Relaxed crystal structures

ZnIn2S4 (P63mc), relaxed in PBE:
{"group": "P6_3mc", "cell": {"a": 3.923, "c": 25.37}, "sites": [["Zn", "2a", 0, 0, 0], ["In", "2b", "1/3", "2/3", 0.1554], ["In", "2b", "1/3", "2/3", 0.8136], ["S", "2a", 0, 0, 0.1061], ["S", "2a", 0, 0, 0.3564], ["S", "2b", "1/3", "2/3", 0.7167], ["S", "2b", "1/3", "2/3", 0.981]]}

NaInS2 (R-3m), relaxed in PBE:
{"group": "R-3m", "cell": {"a": 3.858, "c": 20.129}, "sites": [["In", "3a", 0, 0, 0], ["Na", "3b", 0, 0, 0.5], ["S", "6c", 0, 0, 0.2603]]}

KInSnS4 (P21/m), relaxed in PBE:
{"group": "P2_1/m", "cell": {"a": 6.561, "b": 7.565, "c": 8.108, "beta": 105.66}, "sites": [["In", "2e", 0.0002, 0.25, -0.0068], ["Sn", "2b", 0.5, 0, 0], ["K", "2e", 0.1756, 0.25, 0.4986], ["S", "2e", 0.4007, 0.25, 0.1863], ["S", "2e", 0.4025, 0.75, 0.1879], ["S", "4f", 0.8883, 0.0019, 0.1875]]}

KInZrS4 (P21/m), relaxed in PBE:
{"group": "P2_1/m", "cell": {"a": 6.628, "b": 7.488, "c": 8.027, "beta": 104.68}, "sites": [["In", "2e", -0.0033, 0.25, -0.0102], ["Zr", "2b", 0.5, 0, 0], ["K", "2e", 0.185, 0.25, 0.4964], ["S", "2e", 0.4079, 0.25, 0.1874], ["S", "2e", 0.409, 0.75, 0.1905], ["S", "4f", 0.8878, 0.0034, 0.1864]]}

ZrSnS4 (P2/m), relaxed in PBE:
{"group": "P2/m", "cell": {"a": 6.485, "b": 3.68, "c": 6.891, "beta": 88.34}, "sites": [["Sn", "1a", 0, 0, 0], ["Zr", "1e", 0.5, 0.5, 0], ["S", "2m", 0.3343, 0, 0.2126], ["S", "2n", 0.8314, 0.5, 0.2125]]}

K2Cu3InS4 (P42/mcm), relaxed in PBE:
{"group": "P4_2/mcm", "cell": {"a": 5.615, "c": 13.597}, "sites": [["In", "2b", 0, 0, 0.25], ["Cu", "2d", 0.5, 0.5, 0.25], ["Cu", "4e", 0, 0.5, 0.25], ["K", "4j", 0.25, 0.25, 0.5], ["S", "8o", 0.2589, 0.2589, 0.143]]}

K2Li3InS4 (P42/mcm), relaxed in PBE:
{"group": "P4_2/mcm", "cell": {"a": 5.829, "c": 13.519}, "sites": [["In", "2b", 0, 0, 0.25], ["Li", "2d", 0.5, 0.5, 0.25], ["Li", "4e", 0, 0.5, 0.25], ["K", "4j", 0.2449, 0.2449, 0.5], ["S", "8o", 0.2504, 0.2504, 0.1474]]}

CsInSnS4 (P21/m), relaxed in PBE:
{"group": "P2_1/m", "cell": {"a": 6.59, "b": 7.594, "c": 8.784, "beta": 104.43}, "sites": [["In", "2e", 0.0007, 0.25, -0.0033], ["Sn", "2b", 0.5, 0, 0], ["Cs", "2e", 0.1846, 0.25, 0.4971], ["S", "2e", 0.3987, 0.25, 0.1714], ["S", "2e", 0.395, 0.75, 0.1718], ["S", "4f", 0.8821, 0.0007, 0.1706]]}

NaInSnS4 (P2/m), relaxed in PBE:
{"group": "P2/m", "cell": {"a": 6.534, "b": 3.78, "c": 7.325, "beta": 107.92}, "sites": [["In", "1a", 0, 0, 0], ["Sn", "1e", 0.5, 0.5, 0], ["Na", "1g", 0.5, 0, 0.5], ["S", "2m", 0.7334, 0, 0.2106], ["S", "2n", 0.2476, 0.5, 0.2106]]}

KInSnS4 (P2/m), relaxed in PBE:
{"group": "P2/m", "cell": {"a": 6.534, "b": 3.821, "c": 8.103, "beta": 106.6}, "sites": [["In", "1a", 0, 0, 0], ["Sn", "1e", 0.5, 0.5, 0], ["K", "1g", 0.5, 0, 0.5], ["S", "2m", 0.728, 0, 0.1882], ["S", "2n", 0.2402, 0.5, 0.1872]]}

CsInSn2S6 (P-31m), relaxed in PBE:
{"group": "P-31m", "cell": {"a": 6.502, "c": 8.673}, "sites": [["In", "1a", 0, 0, 0], ["Cs", "1b", 0, 0, 0.5], ["Sn", "2c", "1/3", "2/3", 0], ["S", "6k", 0.3424, 0, 0.1691]]}

Rb2Na3InS4 (P42/mcm), relaxed in PBE:
{"group": "P4_2/mcm", "cell": {"a": 6.459, "c": 14.291}, "sites": [["In", "2b", 0, 0, 0.25], ["Na", "2d", 0.5, 0.5, 0.25], ["Na", "4e", 0, 0.5, 0.25], ["Rb", "4j", 0.2202, 0.2202, 0.5], ["S", "8o", 0.2252, 0.2252, 0.1475]]}

CsInSnS4 (P-1), relaxed in PBE:
{"group": "P-1", "cell": {"a": 6.575, "b": 7.608, "c": 8.761, "alpha": 77.92, "beta": 83.15, "gamma": 89.95}, "sites": [["In", "2i", 0.2471, 0.1217, 0.0042], ["Sn", "2i", 0.2495, 0.6271, -0.0001], ["Cs", "2i", 0.695, 0.7502, 0.4974], ["S", "2i", 0.0622, 0.8265, 0.1721], ["S", "2i", 0.0507, 0.341, 0.1707], ["S", "2i", 0.5609, 0.0893, 0.1727], ["S", "2i", 0.5526, 0.5782, 0.1698]]}

KInSn2S6 (P-31m), relaxed in PBE:
{"group": "P-31m", "cell": {"a": 6.489, "c": 7.936}, "sites": [["In", "1a", 0, 0, 0], ["K", "1b", 0, 0, 0.5], ["Sn", "2c", "1/3", "2/3", 0], ["S", "6k", 0.3421, 0, 0.1854]]}
